Relaxed structures: Pm-3m YbHg(110) on F-43m ZnS(110)

1 cell of YbHg(110) on 1 of ZnS(110), with [001] along [1-10]; the film is strained by +4.4% and +4.4% in the plane and −3.2% along its normal. The learned potential PET-MAD placed the film on the substrate, for up to three pairs of terminations. DFT then relaxed up to 6 Å on each side of the interface, with the rest of the substrate held and the rest of the film rigid, and the same atoms of each slab alone.

The interface (5 Hg, 10 S, 5 Yb and 10 Zn atoms), relaxed in r2SCAN+rVV10:
30
Lattice="3.7975 0 0 0 5.3705 0 0 0 43.2" pbc="T T F"
S 3.796 4.121 6.812
Zn 1.896 3.067 7.377
Zn 0.002 5.366 8.752
S 1.9 1.343 8.853
S 0.001 4.047 10.71
Zn 1.9 2.696 10.76
Zn 0 0 12.63
S 1.899 1.343 12.63
Zn 1.899 2.685 14.529
S 0 4.028 14.529
Zn 0 0 16.428
S 1.899 1.343 16.428
Zn 1.899 2.685 18.327
S 0 4.028 18.327
Zn 3.795 0.01 20.228
S 1.896 1.344 20.22
Zn 1.894 2.69 22.105
S 3.793 4.037 22.132
S 1.891 1.417 24.042
Zn 3.789 5.078 24.214
Yb 3.789 2.197 25.92
Hg 1.889 4.717 26.354
Hg 1.889 2.003 28.516
Yb 3.788 4.752 28.694
Yb 3.787 2.072 31.133
Hg 1.889 4.757 31.133
Hg 1.881 2.07 33.701
Yb 3.796 4.763 33.676
Yb 3.788 2.071 36.228
Hg 1.888 4.754 36.191

The strained slab of Pm-3m YbHg(110) alone (5 Hg and 5 Yb atoms), relaxed in r2SCAN+rVV10:
10
Lattice="3.7975 0 0 0 5.3705 0 0 0 24" pbc="T T F"
Yb 3.778 2.133 7.069
Hg 1.879 4.819 7.147
Hg 1.879 2.132 9.545
Yb 3.778 4.817 9.584
Yb 3.777 2.131 12.071
Hg 1.879 4.817 12.071
Hg 1.871 2.129 14.639
Yb 3.786 4.823 14.613
Hg 1.878 4.813 17.129
Yb 3.778 2.131 17.166
